Relaxed structures: P4/nmm BaHCl(001) on F-43m GaAs(110)

6 cells of BaHCl(001) on 5 of GaAs(110), with [120] along [1-11]; the film is strained by +2.2% and −3.6% in the plane and +1.1% along its normal. The learned potential PET-MAD placed the film on the substrate, for up to three pairs of terminations. DFT then relaxed up to 6 Å on each side of the interface, with the rest of the substrate held and the rest of the film rigid, and the same atoms of each slab alone.

The strained slab of P4/nmm BaHCl(001) alone (36 Ba, 36 Cl and 36 H atoms), relaxed in r2SCAN+rVV10:
108
Lattice="-7.9899 5.6497 0 -3.9949 -11.2994 0 0 0 33.6" pbc="T T F"
Cl -9.049 -7.386 6.961
Cl -5.051 -5.505 6.964
Cl -11.043 -3.623 6.963
Cl -7.046 -1.739 6.967
Cl -3.053 0.144 6.964
Cl -9.046 2.027 6.962
Ba -6.051 -8.329 8.026
Ba -8.047 -4.563 8.028
Ba -4.052 -2.679 8.031
Ba -10.046 -0.793 8.029
Ba -6.051 1.088 8.027
Ba -8.046 4.855 8.03
H -4.057 -7.392 9.538
H -7.053 -6.45 9.55
H -10.049 -5.508 9.539
H -6.053 -3.627 9.542
H -2.058 -1.743 9.541
H -8.052 0.14 9.54
H -4.055 2.025 9.536
H -5.056 -10.216 9.551
H -3.06 -4.564 9.551
H -9.051 -2.685 9.551
H -5.054 -0.8 9.551
H -7.052 2.966 9.552
Ba -9.048 -7.39 11.061
Ba -5.054 -5.506 11.058
Ba -11.046 -3.624 11.057
Ba -7.053 -1.741 11.057
Ba -3.056 0.145 11.056
Ba -9.049 2.028 11.058
Cl -6.052 -8.334 12.076
Cl -8.05 -4.567 12.076
Cl -4.055 -2.684 12.076
Cl -10.047 -0.801 12.076
Cl -6.052 1.082 12.076
Cl -8.05 4.849 12.076
Cl -9.048 -7.393 14.271
Cl -5.053 -5.51 14.271
Cl -11.046 -3.626 14.271
Cl -7.051 -1.743 14.271
Cl -3.056 0.14 14.271
Cl -9.048 2.023 14.271
Ba -6.053 -8.334 15.291
Ba -8.051 -4.568 15.291
Ba -4.056 -2.684 15.291
Ba -10.048 -0.801 15.291
Ba -6.053 1.082 15.291
Ba -8.051 4.848 15.291
H -5.053 -10.217 16.814
H -4.056 -7.391 16.797
H -7.05 -6.45 16.814
H -10.049 -5.508 16.797
H -3.055 -4.567 16.814
H -6.054 -3.625 16.797
H -9.048 -2.684 16.814
H -2.059 -1.742 16.797
H -5.053 -0.801 16.814
H -8.051 0.142 16.797
H -4.056 2.025 16.797
H -7.05 2.966 16.814
Ba -9.048 -7.391 18.32
Ba -5.053 -5.508 18.32
Ba -11.046 -3.624 18.32
Ba -7.051 -1.741 18.32
Ba -3.056 0.142 18.32
Ba -9.048 2.025 18.32
Cl -6.052 -8.334 19.339
Cl -8.05 -4.567 19.339
Cl -4.055 -2.684 19.339
Cl -10.047 -0.801 19.339
Cl -6.052 1.082 19.339
Cl -8.05 4.849 19.339
Cl -9.048 -7.393 21.534
Cl -5.053 -5.51 21.534
Cl -11.046 -3.626 21.534
Cl -7.051 -1.743 21.534
Cl -3.056 0.14 21.534
Cl -9.048 2.023 21.534
Ba -6.059 -8.331 22.55
Ba -8.056 -4.565 22.55
Ba -4.061 -2.681 22.55
Ba -10.054 -0.798 22.55
Ba -6.059 1.085 22.55
Ba -8.056 4.852 22.55
H -5.057 -10.217 24.066
H -4.059 -7.39 24.053
H -7.055 -6.45 24.066
H -10.051 -5.507 24.053
H -3.06 -4.567 24.066
H -6.056 -3.624 24.053
H -9.052 -2.684 24.066
H -2.061 -1.74 24.053
H -5.057 -0.801 24.066
H -8.054 0.143 24.053
H -4.059 2.026 24.053
H -7.055 2.966 24.066
Ba -9.047 -7.385 25.572
Ba -5.052 -5.502 25.572
Ba -11.044 -3.619 25.572
Ba -7.049 -1.735 25.572
Ba -3.054 0.148 25.572
Ba -9.047 2.031 25.572
Cl -6.051 -8.327 26.639
Cl -8.048 -4.561 26.639
Cl -4.053 -2.678 26.639
Cl -10.046 -0.795 26.639
Cl -6.051 1.089 26.639
Cl -8.048 4.855 26.639
